Relaxed structures from a DFT study of Cl on O's site next to a vacancy of Al in Al2O3 (R-3c)

They can include metastable forms, forms that only their symmetry keeps from distorting, and reference structures, such as a clean host or a free molecule. Many lattices were held, and may come from another functional. Learned potentials proposed many of the starting structures, and made any amorphous part.

A supercell with the defect (75 Al, 1 Cl and 113 O atoms, charge -2), relaxed in r2SCAN:
189
Lattice="4.7596 10.9917 -4.3321 7.1393 -9.6178 -4.3321 -11.8989 -1.374 -4.3321" pbc="T T T"
Al 0.007 -0.003 -11.072
Al 0.001 -2.757 -10.589
Al -2.379 1.376 -10.592
Al 2.394 1.368 -10.592
O -3.121 -5.383 -9.757
O -0.92 -4.134 -9.754
O -3.103 -2.872 -9.766
O -0.922 4.099 -9.755
O 1.647 -2.849 -9.746
O -0.729 -1.269 -9.749
O 4.022 -1.273 -9.74
O -3.301 0.001 -9.75
O 1.451 -0.003 -9.741
O 6.203 -0.003 -9.714
O 3.993 1.25 -9.691
O -0.732 1.257 -9.736
O 1.652 2.845 -9.745
O -3.112 2.863 -9.748
O -3.107 5.385 -9.749
Al -4.764 -5.494 -8.904
Al -0.002 -5.539 -8.915
Al -2.392 -1.379 -8.945
Al 2.383 -1.373 -8.904
Al 7.142 -1.355 -8.921
Al 0.007 2.745 -8.907
Al 4.778 2.733 -8.915
Al -4.77 2.75 -8.898
Al -2.346 6.882 -8.918
Al -4.759 -8.253 -8.42
Al -2.38 -4.15 -8.443
Al 2.376 -4.123 -8.428
Al -4.76 -0.013 -8.405
Al -0.002 -0.008 -8.425
Al 4.768 0.003 -8.424
Al 9.513 0.008 -8.417
Al -2.386 4.135 -8.434
Al 2.388 4.112 -8.431
Al -4.75 8.243 -8.425
O -3.839 -9.62 -7.577
O -6.402 -8.362 -7.568
O -1.634 -8.369 -7.586
O -4.023 -6.775 -7.581
O 0.732 -6.748 -7.571
O -6.224 -5.519 -7.604
O -1.46 -5.5 -7.577
O 3.31 -5.471 -7.566
O -4.031 -4.256 -7.598
O 0.736 -4.24 -7.582
O 5.491 -4.217 -7.583
O -6.431 -2.665 -7.632
O -1.608 -2.677 -7.617
O 3.101 -2.636 -7.582
O 7.863 -2.638 -7.579
O -3.825 -1.441 -7.636
O 0.92 -1.378 -7.579
O 5.676 -1.375 -7.573
O 10.451 -1.367 -7.571
O -6.408 -0.117 -7.583
O -1.653 -0.128 -7.585
O 3.103 -0.116 -7.571
O 7.868 -0.112 -7.563
O -4.015 1.502 -7.61
O 0.723 1.481 -7.575
O 5.482 1.488 -7.563
O 10.256 1.484 -7.566
O 3.297 2.749 -7.569
O 8.065 2.749 -7.562
O -6.225 2.773 -7.63
O -1.446 2.765 -7.592
O -4.026 4.016 -7.581
O 0.733 4.007 -7.582
O 5.486 4.015 -7.569
O -6.41 5.612 -7.586
O -1.653 5.596 -7.576
O 3.111 5.6 -7.582
O -3.842 6.862 -7.584
O 0.925 6.874 -7.588
O -6.405 8.132 -7.58
O -1.662 8.116 -7.573
O -4.039 9.715 -7.565
Al -2.357 -6.897 -6.755
Al 9.518 -2.746 -6.751
Al -2.352 1.419 -6.778
Al 0.005 5.513 -6.758
Al -7.142 -6.874 -6.743
Al 2.374 -6.848 -6.699
Al -4.811 -2.793 -6.72
Al 0.039 -2.775 -6.737
Al 4.754 -2.739 -6.743
Al -7.123 1.405 -6.713
Al 2.38 1.374 -6.735
Al 7.133 1.374 -6.733
Al -4.757 5.495 -6.741
Al 4.759 5.497 -6.74
Al -2.37 9.619 -6.719
Al -2.331 -1.544 -6.353
Al -4.744 -5.531 -6.26
Al -0.003 -5.51 -6.264
Al 2.378 -1.365 -6.256
Al 7.132 -1.377 -6.264
Al 4.758 2.747 -6.256
Al -9.525 2.751 -6.261
Al -2.377 6.879 -6.27
Al 2.374 6.875 -6.258
Al 7.141 6.875 -6.254
Al 4.762 -5.482 -6.242
Al -7.1 -1.367 -6.22
Al -4.777 2.74 -6.227
Al 0.001 2.756 -6.25
O -5.549 -1.687 -5.464
O -5.786 1.518 -5.467
O 4.047 -9.739 -5.38
O 1.658 -8.113 -5.379
O 6.407 -8.127 -5.412
O -0.917 -6.883 -5.412
O -3.096 -5.638 -5.417
O 1.644 -5.589 -5.406
O 6.419 -5.602 -5.411
O -5.489 -4.113 -5.433
O -0.726 -4.021 -5.414
O 4.024 -3.999 -5.414
O -8.082 -2.76 -5.42
O -3.28 -2.818 -5.448
O 6.213 -2.755 -5.426
O 1.462 -2.747 -5.416
O -10.247 -1.475 -5.413
O -0.728 -1.502 -5.428
O 4.019 -1.483 -5.425
O -7.865 0.101 -5.415
O 1.633 0.114 -5.415
O 6.408 0.11 -5.418
O -10.446 1.371 -5.417
O -0.953 1.374 -5.421
O 3.83 1.371 -5.412
O 1.644 2.638 -5.412
O 6.409 2.634 -5.415
O -7.932 2.673 -5.432
O -3.099 2.666 -5.408
O -0.728 4.238 -5.414
O 4.023 4.236 -5.424
O -5.486 4.264 -5.419
O -3.299 5.51 -5.414
O 1.457 5.49 -5.421
O 6.219 5.505 -5.424
O -0.725 6.76 -5.417
O 4.034 6.759 -5.418
O 6.403 8.355 -5.418
O 3.855 9.62 -5.41
O 3.858 -6.81 -5.341
Cl -3.461 0.002 -5.337
O 1.689 8.322 -5.349
Al 4.743 -8.246 -4.578
Al -2.4 -4.141 -4.562
Al 2.376 -4.122 -4.564
Al -9.485 0.016 -4.563
Al -0.029 0.007 -4.572
Al 4.76 -0.007 -4.554
Al -2.38 4.147 -4.571
Al 2.383 4.123 -4.572
Al 4.761 8.247 -4.571
Al 2.377 -6.879 -4.082
Al -0.008 -2.751 -4.087
Al 4.752 -2.759 -4.102
Al -4.763 -2.606 -4.094
Al -6.975 1.283 -4.105
Al 2.383 1.374 -4.084
Al 0.002 5.507 -4.1
Al 4.756 5.504 -4.103
Al -2.426 1.447 -3.959
O 0.919 -4.118 -3.25
O 3.102 -2.86 -3.252
O 0.728 -1.259 -3.254
O 3.296 0.001 -3.252
O 0.725 1.273 -3.251
O 3.108 2.864 -3.255
O 0.922 4.129 -3.251
O 3.098 5.398 -3.272
O 3.099 -5.378 -3.236
O -1.637 -2.865 -3.236
O -1.45 0.014 -3.237
O -1.625 2.903 -3.228
O -3.992 -1.369 -3.086
O -6.285 -0.004 -3.119
O -3.949 1.376 -3.065
Al -2.377 -1.379 -2.372
Al 2.387 -1.364 -2.404
Al 0.014 2.758 -2.393
Al -4.751 0.005 -2.108
Al 0.004 0.005 -1.922
